Relaxed surfaces of Sr3Nb2O8 (R-3m)

Miller indices refer to the conventional cell with roughly a = 6.0 Å, c = 20.2 Å. A slab's termination, or an adsorbate's site, needn't be the most stable one. Unless it was free, the lattice is the bulk crystal's, which may come from another functional.

A (10-11) slab (12 Nb, 48 O and 18 Sr atoms), relaxed in r2SCAN with the first 28 atoms held:
78
Lattice="7.5227 0 0 -2.8526 10.8958 0 0 0 30.3204" pbc="T T F"
Sr 2.335 2.224 12.673
Sr 4.67 7.671 12.673
Sr 6.377 3.715 13.641
Sr 1.189 9.163 13.641
O 4.52 1.287 13.792
O -0.668 6.735 13.792
O 0.15 1.584 13.985
O 1.291 4.246 13.985
O 2.485 7.032 13.985
O 3.626 9.694 13.985
O 4.254 4.625 14.231
O -0.933 10.073 14.231
Nb 2.627 5.323 14.683
Nb -2.561 10.771 14.683
Nb 4.379 1.348 15.638
Nb -0.809 6.796 15.638
O 2.751 2.045 16.09
O 5.086 7.493 16.09
O 5.714 2.424 16.335
O -0.668 5.086 16.335
O 0.526 7.872 16.335
O 1.667 10.534 16.335
O 2.485 5.383 16.528
O -2.702 10.831 16.528
Sr 0.628 2.955 16.68
Sr 2.963 8.403 16.68
Sr 4.67 4.447 17.647
Sr -0.517 9.895 17.647
Sr 4.659 10.814 8.395
O 1.478 1.97 8.526
O -0.161 4.615 8.453
Sr -1.04 6.931 8.763
O -0.747 9.66 8.848
O 2.319 10.218 8.847
Sr 3.896 1.718 8.887
O 4 4.167 9.05
O 4.273 8.114 9.058
O 6.321 1.913 9.376
Nb 0.248 3.114 9.369
O 1.239 7.306 9.423
Nb 2.575 8.555 9.658
Nb -0.704 10.033 10.646
Nb 4.445 4.698 10.728
O 5.968 5.789 10.887
O -2.38 10.744 10.931
O 3.363 0.515 11.069
O 0.715 3.48 11.154
O 3.18 5.774 11.527
O 2.608 8.946 11.48
O -0.483 8.506 11.642
Sr 5.818 0.697 11.689
O 4.706 3.11 11.677
Sr 0.807 6.131 11.704
Sr 6.374 0.526 18.631
Sr 1.01 5.987 18.616
O 4.634 9.009 18.643
O 2.301 3.612 18.679
O -0.79 3.173 18.84
O -1.363 6.345 18.793
O 1.103 8.638 19.166
O 1.307 0.708 19.251
O 4.198 1.375 19.39
O 3.372 6.329 19.433
Nb 4.896 7.42 19.593
Nb 2.521 2.085 19.675
Nb -0.757 3.564 20.662
O 0.578 4.812 20.897
O 3.02 10.205 20.944
Nb 1.57 9.005 20.951
O 5.067 4.004 21.262
O 5.34 7.952 21.27
Sr -2.078 10.4 21.433
O 7.021 1.9 21.473
O 2.565 2.458 21.472
Sr 2.858 5.187 21.557
O 0.339 10.149 21.794
Sr 4.681 1.304 21.926
O 1.978 7.503 21.867

A (10-11) slab (6 Nb, 24 O and 9 Sr atoms), relaxed in r2SCAN with the first 25 atoms held:
39
Lattice="5.9272 0 0 -2.9636 6.9143 0 0 0 33.0564" pbc="T T F"
Sr 2.964 3.127 12.522
O 0 2.377 12.673
O -1.515 5.158 12.866
O 1.515 5.158 12.866
O 2.964 0.818 13.112
Nb 0 5.961 13.564
Nb 0 2.223 14.519
O 0 0.452 14.971
O 1.515 3.026 15.217
O 4.412 3.026 15.217
O 0 5.808 15.409
Sr 2.964 5.057 15.561
Sr 2.964 1.27 16.528
Sr 0 4.398 17.495
O 2.964 3.647 17.647
O -1.448 6.428 17.84
O 1.448 6.428 17.84
O 0 2.088 18.085
Nb 0 0.317 18.538
Nb 2.964 3.493 19.492
O 2.964 1.723 19.945
O -1.448 4.297 20.19
O 1.448 4.297 20.19
O 0 0.164 20.383
Sr 0 6.327 20.534
O 2.964 1.373 7.898
Nb 2.964 1.162 9.621
O 0 6.273 10.194
O 1.533 2.079 10.476
O 4.394 2.079 10.476
Sr 0 3.891 10.548
Sr 0 0.298 11.568
Sr 0 2.243 21.488
Sr 2.964 5.563 22.508
O 1.533 0.462 22.581
O 4.394 0.462 22.581
O 2.964 3.182 22.862
Nb 2.964 1.378 23.436
O 2.964 1.167 25.158

A (01-15) slab (8 Nb, 32 O and 12 Sr atoms), relaxed in r2SCAN with the first 20 atoms held:
52
Lattice="5.9272 0 0 2.9636 10.8661 0 0 0 27.6449" pbc="T T F"
O 2.964 2.716 11.702
Sr 2.964 5.193 12.153
Nb 5.927 7.385 12.177
Sr 2.964 9.608 12.24
Nb 2.964 0.965 12.304
Sr 5.927 3.157 12.328
O 5.927 5.634 12.779
O 1.448 0.649 13.32
O 4.479 0.649 13.32
O 5.927 8.512 13.615
O 2.964 6.663 14.029
O 1.448 3.659 14.325
O 4.479 3.659 14.325
O 2.964 9.54 14.866
Sr 5.927 1.151 15.317
Nb 2.964 3.343 15.341
Sr 5.927 5.566 15.405
Nb 2.964 7.789 15.468
Sr 5.927 9.981 15.492
O 2.964 1.592 15.943
O 5.927 4.119 7.648
O 1.582 0.966 8.254
O 4.345 0.966 8.254
O 5.927 7.101 8.48
Sr 5.927 9.724 8.759
Sr 2.964 2.88 9.032
Nb 5.927 5.278 8.989
Nb 5.927 0.556 9.083
O 2.964 9.548 9.23
Sr 2.964 7.128 9.358
O 1.566 4.899 9.974
O 4.361 4.899 9.974
O 5.927 1.313 10.763
O 5.927 10.577 10.957
O 4.356 7.678 11.241
O 7.498 7.678 11.241
O 4.535 7.496 16.404
O 7.32 7.496 16.404
O 2.964 4.597 16.688
O 5.927 2.995 16.882
O 4.53 10.275 17.671
O 7.325 10.275 17.671
Sr 5.927 8.046 18.286
O 5.927 5.626 18.415
Sr 2.964 1.428 18.612
Nb 5.927 3.752 18.562
Nb 2.964 9.896 18.656
Sr 2.964 5.45 18.886
O 2.964 8.073 19.165
O 1.582 3.342 19.391
O 4.345 3.342 19.391
O 5.927 0.189 19.997

A (11-23) slab (8 Nb, 32 O and 12 Sr atoms), relaxed in r2SCAN with the first 24 atoms held:
52
Lattice="7.5227 0 0 2.3351 9.9972 0 0 0 27.942" pbc="T T F"
O 3.003 4.61 11.796
Nb 3.144 2.78 12.041
O 8.566 9.44 12.05
O 7.372 4.448 12.111
O 5.604 9.234 12.451
Sr 5.188 5.817 12.616
O 4.772 2.4 12.781
O 3.003 7.186 13.121
O 1.809 2.193 13.182
Nb 7.231 8.854 13.191
O 7.372 7.024 13.436
Sr 6.895 1.904 13.745
Sr 8.668 5.004 14.197
O 3.003 9.881 14.506
O 6.231 4.714 14.76
Nb 3.144 8.051 14.751
O 7.372 9.719 14.821
O 3.268 4.508 15.161
Sr 2.853 1.091 15.326
O 4.772 7.671 15.491
O 0.668 2.46 15.831
Nb 4.896 4.128 15.901
O 1.809 7.464 15.892
O 5.037 2.298 16.146
O 4.873 6.472 7.874
Sr 3.456 4.764 9.021
O 5.009 9.349 9.143
Nb 5.266 7.527 9.296
O 8.564 4.534 9.504
O 5.523 4.221 9.95
O 6.989 7.545 10.091
Sr 4.833 0.283 10.156
O 3.028 1.874 10.441
Nb 7.201 3.67 10.423
O 3.866 6.994 10.436
O 7.19 1.793 10.507
Sr 8.965 6.571 11.213
Sr 3.602 9.964 11.172
Sr 6.598 0.336 16.729
Sr 6.774 6.941 16.77
O 8.373 5.115 17.435
Nb 0.839 3.238 17.519
O 5.012 5.033 17.501
O 6.509 9.91 17.506
Sr 3.207 6.624 17.786
O 3.386 9.36 17.851
O 2.517 2.687 17.992
O 6.999 2.373 18.438
Nb 5.109 9.378 18.646
O 5.366 7.556 18.799
Sr 4.584 2.143 18.921
O 3.167 0.436 20.068

A (11-20) slab (8 Nb, 32 O and 12 Sr atoms), relaxed in r2SCAN with the first 22 atoms held:
52
Lattice="7.5227 0 0 2.8526 9.1425 0 0 0 27.3218" pbc="T T F"
Nb 5.479 0.878 12.179
O 7.107 1.709 12.179
O 4.144 2.16 12.179
Sr 1.707 2.793 12.179
Sr 5.188 4.571 12.179
Sr 8.668 6.349 12.179
O 6.231 6.982 12.179
O 3.268 7.434 12.179
Nb 4.896 8.265 12.179
O 3.003 4.394 13.627
O 7.372 4.748 13.627
O 2.185 0.177 13.695
O 8.191 8.965 13.695
Sr 0 0 15.143
Sr 3.481 1.778 15.143
O 1.044 2.411 15.143
O 5.604 2.862 15.143
Nb 7.231 3.694 15.143
Nb 3.144 5.449 15.143
O 4.772 6.28 15.143
O 9.332 6.732 15.143
Sr 6.895 7.365 15.143
O 3.443 4.397 7.916
O 6.932 4.745 7.916
O 1.076 2.287 8.973
O 9.299 6.856 8.973
Nb 7.176 3.475 9.159
Nb 3.2 5.667 9.159
Sr 3.441 2.328 9.267
Sr 6.934 6.815 9.267
O 5.8 2.237 9.353
O 4.575 6.906 9.353
Sr 0 0 9.569
O 3.043 4.54 10.681
O 7.332 4.602 10.681
O 2.142 0.361 10.788
O 8.233 8.782 10.788
O 3.045 4.211 16.534
O 7.33 4.932 16.534
O 2.145 0.031 16.641
O 8.231 9.111 16.641
Sr 5.188 4.571 17.753
O 6.91 2.334 17.969
O 3.465 6.808 17.969
Sr 1.746 2.243 18.055
Sr 8.629 6.899 18.055
Nb 5.535 1.096 18.163
Nb 4.841 8.046 18.163
O 4.111 2.284 18.348
O 6.264 6.858 18.348
O 1.744 0.174 19.405
O 8.631 8.969 19.405
